Relaxed structures from a DFT study of interstitial N at the coherent twin boundary on (111) in Cu (Fm-3m)

They can include metastable forms and reference structures, such as a clean host or a free molecule. Learned potentials proposed many of the starting structures, and made any amorphous part.

A guest at one site (Cu192N), relaxed in r2SCAN:
193
Lattice="7.5852 -4.3793 0 0 8.7586 0 0 0 33.0426" pbc="T T T"
Cu 5.052 -2.917 2.028
Cu 7.582 -2.919 2.017
Cu 3.791 -0.731 2.023
Cu 6.315 -0.729 2.028
Cu 2.532 1.46 2.017
Cu 5.062 1.462 2.028
Cu 1.265 3.646 2.023
Cu 3.799 3.65 2.028
Cu 6.323 3.648 2.023
Cu 0.002 5.831 2.028
Cu 2.528 5.831 2.028
Cu 1.265 8.023 2.017
Cu 5.052 -1.458 4.095
Cu 7.575 -1.454 4.079
Cu 1.265 0.728 4.054
Cu 3.805 0.733 4.079
Cu 6.321 0.728 4.09
Cu 2.54 2.926 4.079
Cu 5.063 2.921 4.095
Cu 7.584 2.904 4.079
Cu 1.265 5.101 4.095
Cu 3.793 5.107 4.09
Cu 6.309 5.113 4.079
Cu 2.53 7.284 4.079
Cu 2.603 -0.044 6.102
Cu 1.265 2.273 6.102
Cu 7.512 4.335 6.102
Cu 6.297 -2.177 6.162
Cu 5.07 0 6.166
Cu 7.578 0.009 6.166
Cu 3.818 2.202 6.162
Cu 6.316 2.176 6.166
Cu 2.536 4.388 6.166
Cu 5.044 4.379 6.166
Cu 1.265 6.539 6.162
Cu 3.798 6.555 6.166
N 1.265 0.728 7.24
Cu 7.499 -2.871 8.346
Cu 3.814 -0.744 8.267
Cu 6.308 -0.717 8.259
Cu 7.579 1.439 8.259
Cu 2.615 1.508 8.346
Cu 5.077 1.462 8.259
Cu 6.3 3.635 8.267
Cu 1.265 3.672 8.267
Cu 3.806 3.662 8.259
Cu 2.535 5.818 8.259
Cu 5.038 5.841 8.259
Cu 1.265 7.927 8.346
Cu 5.048 0.01 10.338
Cu 7.58 -0.016 10.338
Cu 6.336 2.19 10.338
Cu 2.534 4.364 10.338
Cu 5.066 4.389 10.338
Cu 3.778 6.569 10.338
Cu 6.3 -2.179 10.354
Cu 2.534 -0.005 10.376
Cu 1.265 2.194 10.376
Cu 3.814 2.2 10.354
Cu 7.58 4.374 10.376
Cu 1.265 6.543 10.354
Cu 6.32 -3.646 12.417
Cu 5.05 -1.457 12.402
Cu 7.581 -1.463 12.417
Cu 1.265 0.728 12.428
Cu 3.794 0.733 12.417
Cu 6.321 0.728 12.394
Cu 2.534 2.917 12.417
Cu 5.064 2.922 12.402
Cu 1.265 5.099 12.402
Cu 3.793 5.107 12.394
Cu 0.004 7.293 12.417
Cu 2.525 7.293 12.417
Cu 7.584 -2.921 14.478
Cu 3.792 -0.731 14.469
Cu 6.319 -0.73 14.465
Cu 2.53 1.459 14.478
Cu 5.06 1.459 14.465
Cu 1.265 3.647 14.469
Cu 3.796 3.65 14.465
Cu 6.322 3.648 14.469
Cu 0 5.834 14.465
Cu 2.529 5.834 14.465
Cu 5.054 5.839 14.465
Cu 1.265 8.025 14.478
Cu 6.318 -2.19 16.527
Cu 2.53 -0.002 16.532
Cu 5.056 -0.001 16.527
Cu 1.265 2.189 16.532
Cu 3.796 2.19 16.527
Cu 6.323 2.188 16.527
Cu 0 4.376 16.527
Cu 2.529 4.376 16.527
Cu 5.058 4.379 16.527
Cu 1.265 6.563 16.527
Cu 3.792 6.567 16.527
Cu 0 8.756 16.532
Cu 5.056 -1.461 18.588
Cu 7.584 -1.461 18.587
Cu 1.265 0.728 18.588
Cu 3.794 0.729 18.587
Cu 6.321 0.728 18.585
Cu 2.53 2.918 18.587
Cu 5.058 2.918 18.588
Cu 1.265 5.106 18.588
Cu 3.793 5.107 18.585
Cu 6.32 5.108 18.587
Cu 0.001 7.296 18.587
Cu 2.528 7.296 18.587
Cu 3.792 -0.731 20.646
Cu 6.321 -0.731 20.646
Cu 0 1.458 20.646
Cu 2.529 1.458 20.646
Cu 5.058 1.458 20.646
Cu 1.265 3.647 20.646
Cu 3.793 3.648 20.646
Cu 6.322 3.648 20.646
Cu 0 5.837 20.646
Cu 2.529 5.837 20.646
Cu 5.057 5.837 20.646
Cu 1.265 8.027 20.646
Cu 6.321 -2.191 22.703
Cu 2.528 -0.002 22.704
Cu 5.057 -0.002 22.704
Cu 1.265 2.187 22.704
Cu 3.793 2.188 22.703
Cu 6.321 2.188 22.704
Cu 0.001 4.378 22.704
Cu 2.528 4.378 22.704
Cu 5.057 4.377 22.704
Cu 1.265 6.567 22.703
Cu 3.793 6.567 22.704
Cu 0.001 8.757 22.704
Cu 5.058 -1.462 24.769
Cu 1.265 0.728 24.769
Cu 3.793 0.728 24.767
Cu 6.321 0.728 24.766
Cu 0 2.918 24.767
Cu 2.529 2.918 24.767
Cu 5.056 2.917 24.769
Cu 1.265 5.109 24.769
Cu 3.793 5.107 24.766
Cu 6.321 5.108 24.767
Cu 0 7.297 24.767
Cu 2.529 7.297 24.767
Cu 6.321 -2.192 26.831
Cu 2.529 -0.002 26.832
Cu 5.057 -0.001 26.83
Cu 1.265 2.189 26.832
Cu 3.793 2.188 26.831
Cu 6.322 2.188 26.83
Cu 0 4.377 26.83
Cu 2.529 4.377 26.83
Cu 5.057 4.378 26.83
Cu 1.265 6.567 26.831
Cu 3.792 6.567 26.83
Cu 0 8.756 26.832
Cu 5.057 -2.92 28.889
Cu 3.794 -0.732 28.89
Cu 6.32 -0.732 28.889
Cu 0.001 1.458 28.888
Cu 2.529 1.458 28.888
Cu 5.057 1.459 28.889
Cu 1.265 3.649 28.89
Cu 3.794 3.647 28.889
Cu 6.32 3.647 28.89
Cu 0.001 5.836 28.889
Cu 2.528 5.836 28.889
Cu 1.265 8.027 28.888
Cu 7.584 -1.462 30.947
Cu 1.265 0.728 30.946
Cu 3.794 0.729 30.947
Cu 6.321 0.728 30.948
Cu 2.53 2.918 30.947
Cu 3.793 5.107 30.948
Cu 6.321 5.108 30.947
Cu 0.001 7.296 30.947
Cu 2.528 7.296 30.947
Cu 5.056 -1.461 30.952
Cu 5.058 2.919 30.952
Cu 1.265 5.106 30.952
Cu 6.319 -2.19 33.009
Cu 2.529 -0.002 33.003
Cu 5.056 0.001 33.009
Cu 7.584 -0.004 33.009
Cu 1.265 2.188 33.003
Cu 3.795 2.189 33.009
Cu 6.324 2.187 33.009
Cu 2.531 4.375 33.009
Cu 5.058 4.38 33.009
Cu 1.265 6.565 33.009
Cu 3.79 6.567 33.009
Cu 0.001 8.757 33.003

A guest at one site (Cu192N), relaxed in r2SCAN:
193
Lattice="7.5852 -4.3793 0 0 8.7586 0 0 0 33.0426" pbc="T T T"
Cu 3.792 -2.188 0.005
Cu 6.319 -2.187 0.006
Cu 0 0.002 0.007
Cu 2.528 0.002 0.007
Cu 5.056 0.002 0.005
Cu 1.264 2.191 0.007
Cu 3.794 2.193 0.006
Cu 6.32 2.192 0.005
Cu 0 4.381 0.005
Cu 2.528 4.381 0.005
Cu 5.056 4.381 0.005
Cu 1.264 6.569 0.006
Cu 5.056 -2.918 2.065
Cu 7.584 -2.917 2.064
Cu 1.264 -0.729 2.064
Cu 3.793 -0.728 2.064
Cu 6.321 -0.727 2.065
Cu 2.529 1.462 2.064
Cu 5.057 1.461 2.065
Cu 7.584 1.462 2.065
Cu 1.264 3.652 2.064
Cu 3.792 3.652 2.065
Cu 6.32 3.651 2.064
Cu 2.529 5.841 2.065
Cu 6.32 -3.648 4.123
Cu 2.529 -1.458 4.123
Cu 5.057 -1.458 4.122
Cu 1.264 0.732 4.122
Cu 3.793 0.731 4.123
Cu 6.321 0.732 4.125
Cu 0 2.922 4.123
Cu 2.528 2.922 4.123
Cu 5.056 2.921 4.122
Cu 7.584 2.921 4.123
Cu 1.264 5.111 4.122
Cu 3.792 5.111 4.125
Cu 3.793 -2.187 6.181
Cu 6.32 -2.187 6.18
Cu -0.001 0.002 6.181
Cu 2.528 0.002 6.181
Cu 5.056 0.001 6.181
Cu 1.264 2.192 6.181
Cu 3.792 2.192 6.18
Cu 6.32 2.192 6.181
Cu 0 4.382 6.181
Cu 2.527 4.382 6.181
Cu 5.056 4.381 6.181
Cu 1.264 6.571 6.18
Cu 5.057 -2.918 8.244
Cu 7.584 -2.917 8.244
Cu 1.264 -0.728 8.244
Cu 3.792 -0.728 8.244
Cu 6.321 -0.728 8.244
Cu 2.529 1.462 8.244
Cu 5.056 1.461 8.244
Cu 7.584 1.462 8.244
Cu 1.264 3.652 8.244
Cu 3.792 3.652 8.244
Cu 6.32 3.651 8.244
Cu 2.529 5.842 8.244
Cu 3.794 -2.187 10.307
Cu 6.32 -2.187 10.308
Cu 0 0.002 10.306
Cu 2.528 0.002 10.306
Cu 5.057 0.001 10.307
Cu 1.264 2.192 10.306
Cu 3.793 2.192 10.308
Cu 6.319 2.192 10.307
Cu 0 4.382 10.307
Cu 2.527 4.382 10.307
Cu 5.056 4.38 10.307
Cu 1.264 6.57 10.308
Cu 6.32 -3.649 12.364
Cu 2.529 -1.458 12.364
Cu 5.058 -1.459 12.369
Cu 1.264 0.732 12.362
Cu 3.793 0.731 12.364
Cu 6.321 0.732 12.365
Cu 0 2.923 12.364
Cu 2.527 2.923 12.364
Cu 5.055 2.921 12.369
Cu 7.584 2.922 12.364
Cu 1.264 5.113 12.369
Cu 3.792 5.111 12.365
Cu 5.058 -2.92 14.426
Cu 1.264 -0.727 14.419
Cu 3.795 -0.729 14.425
Cu 6.324 -0.727 14.426
Cu 0 1.462 14.419
Cu 2.528 1.462 14.419
Cu 5.055 1.459 14.426
Cu 7.583 1.464 14.426
Cu 6.318 3.65 14.425
Cu 1.264 3.654 14.425
Cu 3.789 3.652 14.426
Cu 2.53 5.844 14.426
Cu 3.799 -2.19 16.487
Cu 6.323 -2.189 16.482
Cu 2.532 0 16.475
Cu 5.062 -0.003 16.487
Cu 1.264 2.196 16.475
Cu 3.79 2.191 16.482
Cu 6.313 2.189 16.487
Cu 0.001 4.389 16.487
Cu 2.527 4.389 16.487
Cu 5.05 4.376 16.487
Cu 7.581 4.379 16.475
Cu 1.264 6.573 16.482
Cu 2.54 -1.466 18.537
Cu 7.584 -1.443 18.537
Cu 1.264 0.732 18.511
Cu 3.806 0.726 18.537
Cu 2.529 2.937 18.537
Cu 7.572 2.913 18.537
Cu 6.307 5.105 18.537
Cu 5.063 -1.462 18.556
Cu 6.321 0.732 18.551
Cu 5.05 2.918 18.556
Cu 1.264 5.119 18.556
Cu 3.792 5.111 18.551
Cu 7.505 -2.872 20.556
Cu 3.817 -0.742 20.624
Cu 6.314 -0.714 20.629
Cu 7.577 1.449 20.629
Cu 2.608 1.508 20.556
Cu 5.072 1.461 20.629
Cu 6.295 3.637 20.624
Cu 1.264 3.68 20.624
Cu 3.799 3.665 20.629
Cu 2.536 5.828 20.629
Cu 5.041 5.84 20.629
Cu 1.264 7.939 20.556
N 1.264 0.732 21.678
Cu 6.297 -2.174 22.724
Cu 5.073 0.001 22.72
Cu 7.577 0.017 22.72
Cu 3.815 2.205 22.724
Cu 6.311 2.177 22.72
Cu 2.536 4.396 22.72
Cu 5.039 4.38 22.72
Cu 1.264 6.544 22.724
Cu 3.802 6.557 22.72
Cu 2.61 -0.046 22.79
Cu 1.264 2.287 22.79
Cu 7.502 4.334 22.79
Cu 5.053 -1.456 24.798
Cu 7.573 -1.448 24.814
Cu 1.264 0.732 24.838
Cu 3.806 0.737 24.814
Cu 6.321 0.732 24.805
Cu 2.539 2.931 24.814
Cu 5.06 2.924 24.798
Cu 7.582 2.907 24.814
Cu 1.264 5.107 24.798
Cu 3.792 5.111 24.805
Cu 6.306 5.116 24.814
Cu 2.531 7.286 24.814
Cu 3.798 -2.19 26.875
Cu 6.32 -2.187 26.871
Cu 2.532 0 26.873
Cu 5.061 -0.002 26.875
Cu 1.264 2.196 26.873
Cu 3.793 2.192 26.871
Cu 6.315 2.189 26.875
Cu 0 4.387 26.875
Cu 2.527 4.387 26.875
Cu 5.052 4.378 26.875
Cu 7.581 4.379 26.873
Cu 1.264 6.57 26.871
Cu 5.058 -2.92 28.931
Cu 1.264 -0.728 28.931
Cu 3.792 -0.728 28.931
Cu 6.323 -0.728 28.931
Cu -0.001 1.462 28.931
Cu 2.528 1.462 28.931
Cu 5.055 1.46 28.931
Cu 7.584 1.464 28.931
Cu 1.264 3.651 28.931
Cu 3.79 3.651 28.931
Cu 6.321 3.652 28.931
Cu 2.529 5.843 28.931
Cu 6.321 -3.647 30.991
Cu 2.528 -1.457 30.991
Cu 5.056 -1.458 30.987
Cu 1.264 0.732 30.99
Cu 3.792 0.732 30.991
Cu 6.321 0.732 30.99
Cu 0 2.921 30.991
Cu 2.528 2.921 30.991
Cu 5.057 2.922 30.987
Cu 1.264 5.111 30.987
Cu 3.792 5.111 30.99
Cu 0 7.301 30.991

A guest at one site (Cu192N), relaxed in r2SCAN:
193
Lattice="7.5852 -4.3793 0 0 8.7586 0 0 0 33.0426" pbc="T T T"
Cu 3.791 -2.187 0.001
Cu 6.32 -2.188 0
Cu 0 0.002 0.001
Cu 2.528 0.002 0
Cu 5.057 0.002 0.001
Cu 1.265 2.191 0
Cu 3.793 2.192 0.001
Cu 6.321 2.191 0
Cu 0 4.38 0.001
Cu 2.528 4.381 0.001
Cu 5.056 4.382 0
Cu 1.263 6.57 0
Cu 5.055 -2.917 2.059
Cu 1.264 -0.728 2.059
Cu 3.792 -0.728 2.059
Cu 6.321 -0.729 2.059
Cu 0 1.462 2.059
Cu 2.53 1.462 2.059
Cu 5.057 1.462 2.059
Cu 1.264 3.651 2.059
Cu 3.793 3.651 2.059
Cu 6.32 3.651 2.059
Cu 0 5.839 2.059
Cu 2.528 5.841 2.059
Cu 6.32 -3.647 4.117
Cu 2.529 -1.459 4.118
Cu 5.056 -1.458 4.117
Cu 1.264 0.732 4.117
Cu 3.793 0.732 4.117
Cu 6.321 0.731 4.117
Cu 0 2.922 4.118
Cu 2.529 2.921 4.117
Cu 5.056 2.921 4.118
Cu 1.264 5.11 4.117
Cu 3.792 5.111 4.117
Cu 0 7.3 4.117
Cu 3.793 -2.188 6.175
Cu 6.32 -2.187 6.175
Cu 0 0.002 6.173
Cu 2.529 0.002 6.175
Cu 5.057 0.002 6.175
Cu 1.264 2.192 6.175
Cu 3.792 2.191 6.175
Cu 6.32 2.191 6.175
Cu 0 4.382 6.175
Cu 2.528 4.381 6.175
Cu 5.056 4.381 6.175
Cu 1.264 6.57 6.175
Cu 5.057 -2.918 8.239
Cu 1.264 -0.728 8.236
Cu 3.793 -0.73 8.239
Cu 6.322 -0.727 8.239
Cu 0 1.461 8.236
Cu 2.528 1.461 8.239
Cu 5.055 1.462 8.239
Cu 3.792 3.649 8.239
Cu 1.263 3.653 8.239
Cu 6.321 3.651 8.236
Cu 0 5.841 8.239
Cu 2.53 5.841 8.239
Cu 3.794 -2.189 10.306
Cu 6.322 -2.187 10.3
Cu 0 0.002 10.298
Cu 2.529 0 10.3
Cu 5.057 0.002 10.302
Cu 1.263 2.192 10.3
Cu 3.791 2.19 10.306
Cu 6.319 2.191 10.3
Cu 0 4.383 10.306
Cu 2.528 4.381 10.302
Cu 5.056 4.38 10.3
Cu 1.265 6.571 10.3
Cu 6.321 -3.648 12.354
Cu 2.531 -1.46 12.361
Cu 5.06 -1.458 12.361
Cu 1.263 0.731 12.354
Cu 3.791 0.728 12.361
Cu 6.319 0.734 12.361
Cu 0 2.924 12.361
Cu 2.525 2.921 12.361
Cu 5.054 2.92 12.361
Cu 1.266 5.114 12.361
Cu 3.794 5.108 12.361
Cu 0 7.301 12.354
Cu 5.059 -2.919 14.418
Cu 1.268 -0.73 14.41
Cu 3.798 -0.733 14.422
Cu 6.322 -0.721 14.422
Cu 0 1.466 14.41
Cu 2.526 1.46 14.418
Cu 5.049 1.459 14.422
Cu 3.786 3.646 14.422
Cu 6.317 3.649 14.41
Cu 1.263 3.659 14.422
Cu 0 5.843 14.418
Cu 2.535 5.838 14.422
Cu 0 0.002 16.446
Cu 3.799 -2.192 16.491
Cu 6.319 -2.173 16.472
Cu 2.542 -0.005 16.472
Cu 5.057 0.002 16.486
Cu 1.265 2.206 16.472
Cu 3.786 2.188 16.491
Cu 6.308 2.183 16.472
Cu 0 4.388 16.491
Cu 2.528 4.381 16.486
Cu 5.043 4.375 16.472
Cu 1.276 6.562 16.472
Cu 6.24 -3.601 18.492
Cu 1.345 0.778 18.492
Cu 0 7.207 18.492
Cu 2.552 -1.472 18.559
Cu 5.048 -1.444 18.565
Cu 3.808 0.732 18.565
Cu 6.313 0.718 18.565
Cu 0 2.949 18.559
Cu 2.536 2.935 18.565
Cu 5.032 2.907 18.559
Cu 1.272 5.097 18.565
Cu 3.776 5.111 18.565
N 0 0.002 19.609
Cu 5.033 -2.904 20.661
Cu 1.344 -0.775 20.727
Cu 3.808 -0.729 20.656
Cu 6.313 -0.714 20.656
Cu 5.048 1.448 20.656
Cu 2.552 1.475 20.661
Cu 0 1.554 20.727
Cu 6.24 3.605 20.727
Cu 1.272 3.665 20.656
Cu 3.776 3.651 20.656
Cu 0 5.813 20.661
Cu 2.536 5.827 20.656
Cu 3.787 -2.185 22.729
Cu 6.309 -2.179 22.746
Cu 2.542 0.008 22.746
Cu 5.057 0.002 22.734
Cu 1.276 2.2 22.746
Cu 3.798 2.194 22.729
Cu 6.319 2.176 22.746
Cu 0 4.375 22.729
Cu 2.528 4.381 22.734
Cu 5.043 4.387 22.746
Cu 1.266 6.556 22.746
Cu 0 0.002 22.771
Cu 6.317 -3.646 24.811
Cu 2.527 -1.457 24.805
Cu 5.05 -1.456 24.803
Cu 1.268 0.734 24.811
Cu 3.798 0.736 24.803
Cu 6.322 0.725 24.803
Cu 0 2.92 24.805
Cu 2.535 2.924 24.803
Cu 5.058 2.922 24.805
Cu 1.263 5.104 24.803
Cu 3.787 5.115 24.803
Cu 0 7.296 24.811
Cu 3.792 -2.188 26.871
Cu 6.319 -2.186 26.867
Cu 0 0.002 26.871
Cu 2.53 0.002 26.867
Cu 5.057 0.002 26.871
Cu 1.265 2.193 26.867
Cu 3.792 2.191 26.871
Cu 6.32 2.189 26.867
Cu 0 4.381 26.871
Cu 2.528 4.381 26.871
Cu 5.054 4.381 26.867
Cu 1.265 6.569 26.867
Cu 5.057 -2.918 28.927
Cu 1.265 -0.729 28.925
Cu 3.792 -0.728 28.927
Cu 6.321 -0.728 28.927
Cu 0 1.462 28.925
Cu 2.527 1.461 28.927
Cu 5.056 1.462 28.927
Cu 1.264 3.651 28.927
Cu 3.793 3.651 28.927
Cu 6.32 3.651 28.925
Cu 0 5.841 28.927
Cu 2.528 5.841 28.927
Cu 6.322 -3.648 30.984
Cu 2.528 -1.458 30.985
Cu 5.056 -1.458 30.985
Cu 1.263 0.731 30.984
Cu 3.792 0.732 30.985
Cu 6.321 0.731 30.985
Cu 0 2.921 30.985
Cu 2.529 2.921 30.985
Cu 5.056 2.921 30.985
Cu 1.263 5.11 30.985
Cu 3.792 5.112 30.985
Cu 0 7.301 30.984
